Relaxed structures: Fm-3m KH(100) on Pnma Sb2S3(100)

8 cells of KH(100) on 3 of Sb2S3(100), with [010] along [001]; the film is strained by +2.4% and −0.2% in the plane and +0.0% along its normal. The learned potential PET-MAD placed the film on the substrate, for up to three pairs of terminations. DFT then relaxed up to 6 Å on each side of the interface, with the rest of the substrate held and the rest of the film rigid, and the same atoms of each slab alone.

The interface (56 H, 56 K, 72 S and 48 Sb atoms), relaxed in r2SCAN+rVV10:
232
Lattice="0 11.2201 0 -11.5166 0 0 0 0 56" pbc="T T F"
S -10.566 2.081 7.346
S -6.727 2.081 7.346
S -2.888 2.081 7.346
Sb -8.645 0.428 8.036
Sb -4.806 0.428 8.036
Sb -0.967 0.428 8.036
S -8.645 4.945 8.087
S -4.807 4.945 8.087
S -0.968 4.945 8.087
S -10.561 9.772 9.163
S -6.722 9.772 9.163
S -2.883 9.772 9.163
Sb -10.565 3.829 9.274
Sb -6.726 3.829 9.274
Sb -2.887 3.829 9.274
Sb -8.642 7.598 10.024
Sb -4.803 7.598 10.024
Sb -0.964 7.598 10.024
S -8.642 1.307 10.306
S -4.803 1.307 10.306
S -0.964 1.307 10.306
S -10.562 6.249 11.058
S -6.724 6.249 11.058
S -2.885 6.249 11.058
Sb -10.568 10.801 11.399
Sb -6.729 10.801 11.399
Sb -2.89 10.801 11.399
S -8.643 9.023 12.075
S -4.805 9.023 12.075
S -0.966 9.023 12.075
S -10.557 3.47 13.077
S -6.718 3.47 13.077
S -2.879 3.47 13.077
Sb -8.637 5.224 13.729
Sb -4.799 5.224 13.729
Sb -0.96 5.224 13.729
S -8.637 0.681 14.001
S -4.799 0.681 14.001
S -0.96 0.681 14.001
S -10.557 6.979 14.85
S -6.718 6.979 14.85
S -2.879 6.979 14.85
Sb -10.557 1.948 15.094
Sb -6.718 1.948 15.094
Sb -2.879 1.948 15.094
Sb -8.637 9.272 15.75
Sb -4.799 9.272 15.75
Sb -0.96 9.272 15.75
S -8.637 4.241 15.995
S -4.799 4.241 15.995
S -0.96 4.241 15.995
S -10.557 10.539 16.843
S -6.718 10.539 16.843
S -2.879 10.539 16.843
Sb -10.557 5.997 17.115
Sb -6.718 5.997 17.115
Sb -2.879 5.997 17.115
S -8.637 7.751 17.768
S -4.799 7.751 17.768
S -0.96 7.751 17.768
S -10.557 2.14 18.798
S -6.718 2.14 18.798
S -2.879 2.14 18.798
Sb -8.637 0.387 19.451
Sb -4.799 0.387 19.451
Sb -0.96 0.387 19.451
S -8.637 4.929 19.723
S -4.799 4.929 19.723
S -0.96 4.929 19.723
S -10.557 9.851 20.571
S -6.718 9.851 20.571
S -2.879 9.851 20.571
Sb -10.557 3.662 20.816
Sb -6.718 3.662 20.816
Sb -2.879 3.662 20.816
Sb -8.637 7.558 21.472
Sb -4.799 7.558 21.472
Sb -0.96 7.558 21.472
S -8.637 1.369 21.716
S -4.799 1.369 21.716
S -0.96 1.369 21.716
S -10.557 6.291 22.565
S -6.718 6.291 22.565
S -2.879 6.291 22.565
Sb -10.557 10.834 22.837
Sb -6.718 10.834 22.837
Sb -2.879 10.834 22.837
S -8.637 9.08 23.489
S -4.799 9.08 23.489
S -0.96 9.08 23.489
S -10.601 3.425 24.466
S -2.822 3.425 24.465
S -6.716 3.524 24.526
Sb -0.952 5.07 25.039
Sb -8.53 5.408 25.26
Sb -4.892 5.405 25.265
S -0.955 0.584 25.474
S -8.614 0.675 25.501
S -4.814 0.679 25.502
S -6.712 6.949 26.273
S -10.505 7.04 26.297
S -2.921 7.038 26.299
Sb -10.559 1.964 26.479
Sb -2.87 1.973 26.48
Sb -6.712 2.086 26.531
Sb -0.956 9.334 27.263
Sb -8.599 9.438 27.29
Sb -4.825 9.445 27.287
S -8.716 4.185 27.398
S -4.709 4.176 27.396
S -0.955 4.277 27.431
Sb -10.546 5.923 28.442
S -10.537 10.536 28.44
S -2.89 10.541 28.442
Sb -2.872 5.945 28.456
S -6.712 10.648 28.477
Sb -6.71 6.19 29.12
S -0.957 7.677 29.178
S -8.608 7.792 29.31
S -4.815 7.797 29.308
H -6.711 6.331 30.992
K -9.671 0.783 31.596
K -3.843 0.786 31.602
K -6.749 9.448 31.642
K -6.756 3.471 31.686
K -1 3.644 31.706
H -9.567 3.82 31.664
H -3.945 3.809 31.673
H -0.998 0.943 31.85
K -1.008 9.425 31.802
H -6.759 0.882 31.878
H -1.008 6.343 32.039
K -9.908 6.639 31.985
K -3.623 6.625 32.006
H -9.653 9.335 32.109
H -3.865 9.335 32.115
H -6.755 3.737 34.502
H -9.625 0.917 34.599
K -6.756 0.851 34.598
H -3.885 0.915 34.6
K -0.996 0.877 34.61
K -9.642 3.656 34.569
K -3.868 3.653 34.574
H -0.997 3.684 34.588
H -6.755 9.224 34.591
H -9.575 6.468 34.654
K -6.757 6.49 34.748
H -3.938 6.466 34.664
K -0.997 6.478 34.729
H -0.998 9.271 34.655
K -9.629 9.351 34.706
K -3.882 9.351 34.711
K -9.635 0.879 37.446
H -6.756 0.879 37.446
K -3.877 0.879 37.446
H -0.998 0.879 37.446
H -9.635 3.684 37.446
K -6.756 3.684 37.446
H -3.877 3.684 37.446
K -0.998 3.684 37.446
K -9.635 6.489 37.446
H -6.756 6.489 37.446
K -3.877 6.489 37.446
H -0.998 6.489 37.446
H -9.635 9.294 37.446
K -6.756 9.294 37.446
H -3.877 9.294 37.446
K -0.998 9.294 37.446
H -9.635 0.879 40.257
K -6.756 0.879 40.257
H -3.877 0.879 40.257
K -0.998 0.879 40.257
K -9.635 3.684 40.257
H -6.756 3.684 40.257
K -3.877 3.684 40.257
H -0.998 3.684 40.257
H -9.635 6.489 40.257
K -6.756 6.489 40.257
H -3.877 6.489 40.257
K -0.998 6.489 40.257
K -9.635 9.294 40.257
H -6.756 9.294 40.257
K -3.877 9.294 40.257
H -0.998 9.294 40.257
K -9.635 0.879 43.069
H -6.756 0.879 43.069
K -3.877 0.879 43.069
H -0.998 0.879 43.069
H -9.635 3.684 43.069
K -6.756 3.684 43.069
H -3.877 3.684 43.069
K -0.998 3.684 43.069
K -9.635 6.489 43.069
H -6.756 6.489 43.069
K -3.877 6.489 43.069
H -0.998 6.489 43.069
H -9.635 9.294 43.069
K -6.756 9.294 43.069
H -3.877 9.294 43.069
K -0.998 9.294 43.069
H -9.638 0.882 45.879
K -6.746 0.886 45.873
H -3.88 0.882 45.879
K -0.988 0.886 45.873
K -9.626 3.692 45.873
H -6.759 3.687 45.879
K -3.867 3.692 45.873
H -1 3.687 45.879
H -9.638 6.492 45.879
K -6.746 6.497 45.873
H -3.88 6.492 45.879
K -0.988 6.497 45.873
K -9.626 9.302 45.873
H -6.759 9.297 45.879
K -3.867 9.302 45.873
H -1 9.297 45.879
H -6.764 0.874 48.639
H -1.006 0.874 48.639
H -9.643 3.679 48.639
H -3.885 3.679 48.639
H -6.764 6.484 48.639
H -1.006 6.484 48.639
H -9.643 9.289 48.639
H -3.885 9.289 48.639
K -9.637 0.878 48.683
K -3.879 0.878 48.683
K -6.758 3.683 48.683
K -1 3.683 48.683
K -9.637 6.488 48.683
K -3.879 6.488 48.683
K -6.758 9.293 48.683
K -1 9.293 48.683

The strained slab of Fm-3m KH(100) alone (56 H and 56 K atoms), relaxed in r2SCAN+rVV10:
112
Lattice="0 11.2201 0 -11.5166 0 0 0 0 30.24" pbc="T T F"
K -9.633 0.859 6.703
H -6.764 0.853 6.742
K -3.871 0.864 6.708
H -1.001 0.856 6.747
H -9.637 3.657 6.742
K -6.742 3.663 6.7
H -3.872 3.66 6.744
K -0.985 3.663 6.702
K -9.628 6.471 6.699
H -6.755 6.463 6.737
K -3.866 6.468 6.698
H -1.004 6.462 6.742
H -9.648 9.266 6.741
K -6.753 9.275 6.699
H -3.88 9.271 6.744
K -0.994 9.272 6.703
H -9.631 0.859 9.511
K -6.744 0.863 9.516
H -3.875 0.864 9.508
K -0.985 0.859 9.522
K -9.618 3.669 9.517
H -6.746 3.666 9.503
K -3.857 3.672 9.519
H -0.99 3.668 9.513
H -9.627 6.469 9.502
K -6.738 6.473 9.512
H -3.874 6.474 9.51
K -0.99 6.47 9.516
K -9.622 9.274 9.516
H -6.754 9.275 9.5
K -3.864 9.282 9.518
H -0.994 9.276 9.511
K -9.62 0.86 12.305
H -6.741 0.86 12.305
K -3.862 0.86 12.305
H -0.983 0.86 12.305
H -9.62 3.665 12.305
K -6.741 3.665 12.305
H -3.862 3.665 12.305
K -0.983 3.665 12.305
K -9.62 6.47 12.305
H -6.741 6.47 12.305
K -3.862 6.47 12.305
H -0.983 6.47 12.305
H -9.62 9.275 12.305
K -6.741 9.275 12.305
H -3.862 9.275 12.305
K -0.983 9.275 12.305
H -9.62 0.86 15.116
K -6.741 0.86 15.116
H -3.862 0.86 15.116
K -0.983 0.86 15.116
K -9.62 3.665 15.116
H -6.741 3.665 15.116
K -3.862 3.665 15.116
H -0.983 3.665 15.116
H -9.62 6.47 15.116
K -6.741 6.47 15.116
H -3.862 6.47 15.116
K -0.983 6.47 15.116
K -9.62 9.275 15.116
H -6.741 9.275 15.116
K -3.862 9.275 15.116
H -0.983 9.275 15.116
K -9.62 0.86 17.928
H -6.741 0.86 17.928
K -3.862 0.86 17.928
H -0.983 0.86 17.928
H -9.62 3.665 17.928
K -6.741 3.665 17.928
H -3.862 3.665 17.928
K -0.983 3.665 17.928
K -9.62 6.47 17.928
H -6.741 6.47 17.928
K -3.862 6.47 17.928
H -0.983 6.47 17.928
H -9.62 9.275 17.928
K -6.741 9.275 17.928
H -3.862 9.275 17.928
K -0.983 9.275 17.928
H -9.623 0.863 20.738
K -6.732 0.867 20.732
H -3.865 0.863 20.738
K -0.973 0.867 20.732
K -9.611 3.672 20.732
H -6.744 3.668 20.738
K -3.852 3.672 20.732
H -0.986 3.668 20.738
H -9.623 6.473 20.738
K -6.732 6.478 20.732
H -3.865 6.473 20.738
K -0.973 6.478 20.732
K -9.611 9.283 20.732
H -6.744 9.278 20.738
K -3.852 9.283 20.732
H -0.986 9.278 20.738
K -9.622 0.859 23.542
H -6.749 0.855 23.498
K -3.864 0.859 23.542
H -0.991 0.855 23.498
H -9.628 3.66 23.498
K -6.743 3.664 23.542
H -3.87 3.66 23.498
K -0.985 3.664 23.542
K -9.622 6.469 23.542
H -6.749 6.465 23.498
K -3.864 6.469 23.542
H -0.991 6.465 23.498
H -9.628 9.27 23.498
K -6.743 9.274 23.542
H -3.87 9.27 23.498
K -0.985 9.274 23.542
